Relaxed surfaces of InO2La2 (I4/mmm)

Miller indices refer to the conventional cell with roughly a = 4.0 Å, c = 13.8 Å. A slab's termination, or an adsorbate's site, needn't be the most stable one. Unless it was free, the lattice is the bulk crystal's, which may come from another functional.

A (109) slab (16 In, 32 La and 32 O atoms, net moment 0.1 μB), relaxed in r2SCAN+rVV10 with the first 40 atoms held:
80
Lattice="8.2082 0 0 -2.0538 19.731 0 0 0 28.6754" pbc="T T F"
O 2.05 19.032 11.792
O 6.155 19.032 11.792
La -0.001 14.77 12.118
La 4.103 14.77 12.118
La 0 1.643 12.189
La 4.104 1.643 12.189
In 2.051 8.206 12.153
In 6.156 8.206 12.153
O -0.001 17.112 12.515
O 4.103 17.112 12.515
O 2.051 15.191 13.237
O 6.155 15.191 13.237
In 2.052 4.365 13.598
In 6.156 4.365 13.598
La -0.001 10.929 13.563
La 4.103 10.929 13.563
La 2.051 17.532 13.633
La 6.155 17.532 13.633
O -0.001 13.27 13.959
O 4.103 13.27 13.959
O 2.051 11.349 14.681
O 6.155 11.349 14.681
In 2.052 0.523 15.042
In 6.156 0.523 15.042
La 0 7.087 15.007
La 4.104 7.087 15.007
La 2.051 13.691 15.077
La 6.155 13.691 15.077
O -0.001 9.429 15.404
O 4.104 9.429 15.404
O 2.052 7.508 16.126
O 6.156 7.508 16.126
La 0 3.246 16.452
La 4.104 3.246 16.452
La 2.051 9.849 16.522
La 6.156 9.849 16.522
In -0.001 16.413 16.487
In 4.103 16.413 16.487
O 0 5.587 16.848
O 4.104 5.587 16.848
In 4.75 18 7.557
In 2.22 19.266 7.909
In 2.559 16.312 9.1
La 2.1 2.695 9.231
La 6.129 2.722 9.218
In 5.771 15.987 9.27
O 2.086 4.948 9.621
O 6.145 4.967 9.637
O 0.01 3.029 10.103
O 4.108 3.082 10.233
In 0.138 9.159 10.389
La 0.019 5.394 10.648
La 0.009 18.553 10.646
La 4.102 5.406 10.699
In 6.185 11.009 10.825
La 4.108 18.679 10.822
O 2.043 1.149 10.95
O 6.163 1.274 11.001
O 2.046 3.681 17.761
O 6.164 3.712 17.773
In 4.123 12.639 17.798
In -0.023 12.672 17.802
La 2.098 19.042 17.787
La 6.104 19.039 17.795
La 2.052 5.979 17.856
La 6.156 5.993 17.861
O 0.016 1.704 18.374
O 4.089 1.713 18.372
O -0.003 19.452 18.986
O 4.101 19.491 19.086
La 2.078 15.196 19.254
La 6.124 15.207 19.266
La 2.05 1.987 19.38
La 6.155 2.019 19.356
O 2.042 17.548 19.733
O 6.154 17.558 19.772
O 0 15.65 20.28
O 4.095 15.611 20.374
La 4.089 17.842 20.721
La 0.008 17.862 20.709

A (001) slab (4 In, 8 La and 8 O atoms), relaxed in r2SCAN+rVV10 with the first 8 atoms held:
20
Lattice="5.8038 0 0 0 5.8044 0 0 0 27.2517" pbc="T T F"
O 1.451 1.451 11.292
O 4.353 1.451 11.292
O 1.451 4.353 11.292
O 4.353 4.353 11.292
La 0 0 12.487
La 2.902 2.902 12.487
In 2.902 0 14.765
In 0 2.902 14.765
In 0 0 7.989
In 2.902 2.902 7.989
La 2.902 0 10.11
La 0 2.902 10.11
La 0 0 16.926
La 2.902 2.902 16.926
O 1.451 1.451 18.233
O 4.353 1.451 18.233
O 1.451 4.353 18.233
O 4.353 4.353 18.233
La 2.902 0 19.306
La 0 2.902 19.306

A (213) slab (14 In, 28 La and 28 O atoms), relaxed in r2SCAN+rVV10 with the first 24 atoms held:
70
Lattice="11.1369 0 0 2.4763 12.3119 0 0 0 27.5832" pbc="T T F"
O 7.837 5.016 11.659
O 3.507 11.172 11.659
O 5.568 3.42 12.512
O 12.375 9.576 12.512
In 2.269 5.7 12.939
La 5.958 5.726 12.925
In 9.075 11.856 12.939
La 12.764 11.882 12.925
La 9.717 5.674 12.952
La 5.387 11.83 12.952
O 3.3 1.824 13.365
O 10.106 7.98 13.365
O 1.031 0.228 14.218
O 7.837 6.384 14.218
La 1.42 2.534 14.631
In 8.868 2.508 14.645
In 4.538 8.664 14.645
La 8.227 8.69 14.631
La 5.179 2.482 14.658
La 11.986 8.638 14.658
O 5.568 4.788 15.071
O 12.375 10.944 15.071
O 3.3 3.192 15.924
O 10.106 9.348 15.924
La 9.622 3.231 7.882
O 9.987 5.38 8.204
La 5.504 9.046 8.178
O 6 11.163 8.309
In 1.861 3.058 8.437
O 7.93 3.733 9.074
O 3.742 9.713 9.1
La 11.851 6.052 9.492
La 4.011 11.994 9.501
La 8.133 5.974 9.575
La 7.718 12.063 9.608
In 9.072 0.101 9.695
In 4.273 5.827 9.67
O 12.259 8.175 10.025
O 5.563 1.874 10.066
O 3.339 0.358 10.798
O 10.01 6.653 10.788
In 11.081 2.587 10.893
La 7.397 2.718 11.147
La 3.743 2.722 11.213
La 3.024 8.832 11.175
La 10.49 8.967 11.244
In 6.902 8.953 11.267
La 7.453 5.396 16.339
In 11.042 5.412 16.314
La 3.783 5.531 16.408
La 3.063 11.642 16.37
La 10.546 11.645 16.436
In 6.863 11.776 16.691
O 0.991 1.694 16.785
O 7.934 7.71 16.795
O 9.905 0.178 17.517
O 5.685 6.189 17.558
In 6.396 1.952 17.888
In 2.535 8.536 17.908
La 10.226 2.301 17.976
La 9.811 8.39 18.008
La 2.796 2.37 18.082
La 6.094 8.311 18.092
O 3.065 4.651 18.483
O 10.015 10.631 18.509
In 4.947 11.307 19.145
O 0.807 3.201 19.274
La 1.303 5.317 19.405
O 7.957 8.983 19.38
La 8.322 11.133 19.701

A (110) slab (8 In, 16 La and 16 O atoms), relaxed in r2SCAN+rVV10:
40
Lattice="5.8044 0 0 0 13.889 0 0 0 27.2477" pbc="T T F"
In 0 0 8.015
La 2.902 2.245 8.016
La 2.902 11.644 8.016
O 1.55 3.354 9.249
O 4.255 3.354 9.249
O 1.55 10.535 9.249
O 4.255 10.535 9.249
In 2.902 0 10.56
La 0 2.345 10.659
La 2.902 4.636 10.693
La 2.902 9.253 10.693
La 0 11.544 10.659
In 0 6.945 11.075
O 1.46 3.491 12.156
O 4.345 3.491 12.156
O 1.46 10.398 12.156
O 4.345 10.398 12.156
In 2.902 6.945 13.484
La 2.902 2.293 13.604
La 0 4.652 13.643
La 0 9.237 13.643
La 2.902 11.596 13.604
In 0 0 13.763
O 1.443 3.454 15.092
O 4.362 3.454 15.092
O 1.443 10.435 15.092
O 4.362 10.435 15.092
In 2.902 0 16.173
La 0 2.308 16.555
La 2.902 4.599 16.589
La 2.902 9.29 16.589
La 0 11.581 16.555
In 0 6.945 16.687
O 1.353 3.591 17.998
O 4.452 3.591 17.998
O 1.353 10.298 17.998
O 4.452 10.298 17.998
La 0 4.7 19.231
In 2.902 6.945 19.232
La 0 9.189 19.231

A (113) slab (18 In, 36 La and 36 O atoms), relaxed in r2SCAN+rVV10:
90
Lattice="5.8044 0 0 0 32.7838 0 0 0 26.7047" pbc="T T F"
La 0 3.654 8.067
La 2.902 20.244 8.08
In 0 14.428 8.203
O 1.367 1.979 8.348
O 4.437 1.979 8.348
O 1.55 18.613 8.461
O 4.255 18.613 8.461
La 0 0.239 8.969
La 2.902 16.787 9.014
La 0 11.207 9.228
In 2.902 5.547 9.341
In 0 22.109 9.266
La 2.902 27.748 9.295
O 1.363 9.592 9.713
O 4.441 9.592 9.713
O 1.548 26.135 9.71
O 4.256 26.135 9.71
In 2.902 13.368 9.92
La 2.902 2.23 10.112
La 0 18.759 10.191
La 2.902 24.289 10.215
La 0 7.778 10.278
In 0 29.603 10.475
O 1.456 0.411 10.754
O 4.348 0.411 10.754
O 1.47 16.991 10.871
O 4.334 16.991 10.871
In 0 4.248 11.333
La 2.902 9.792 11.411
In 2.902 20.727 11.429
La 0 26.232 11.447
La 0 15.235 11.506
La 2.902 31.499 11.544
O 1.451 8.021 12.121
O 4.354 8.021 12.121
O 1.464 24.44 12.06
O 4.34 24.44 12.06
La 0 0.845 12.61
In 0 11.76 12.743
La 2.902 17.281 12.729
La 0 22.696 12.73
La 2.902 6.252 12.763
In 2.902 28.216 12.753
O 1.47 15.489 13.348
O 4.334 15.489 13.348
O 1.447 31.881 13.347
O 4.357 31.881 13.347
In 2.902 2.762 13.941
La 2.902 24.726 13.931
La 0 8.282 13.963
La 2.902 13.697 13.966
In 0 19.217 13.952
La 0 30.133 14.084
O 1.464 6.538 14.634
O 4.34 6.538 14.634
O 1.451 22.957 14.573
O 4.354 22.957 14.573
La 2.902 32.263 15.15
La 0 4.746 15.247
La 0 15.743 15.189
In 2.902 10.251 15.265
La 2.902 21.185 15.283
In 0 26.731 15.362
O 1.47 13.987 15.824
O 4.334 13.987 15.824
O 1.456 30.567 15.941
O 4.348 30.567 15.941
In 0 1.376 16.219
La 0 23.2 16.416
La 2.902 6.689 16.478
La 0 12.218 16.504
La 2.902 28.749 16.583
In 2.902 17.61 16.774
O 1.548 4.843 16.984
O 4.256 4.843 16.984
O 1.363 21.386 16.981
O 4.441 21.386 16.981
La 2.902 3.23 17.399
In 0 8.869 17.428
In 2.902 25.432 17.352
La 0 19.772 17.466
La 2.902 14.19 17.681
La 0 30.739 17.725
O 1.55 12.364 18.234
O 4.255 12.364 18.234
O 1.367 28.999 18.347
O 4.437 28.999 18.347
In 0 16.55 18.492
La 2.902 10.734 18.614
La 0 27.325 18.627
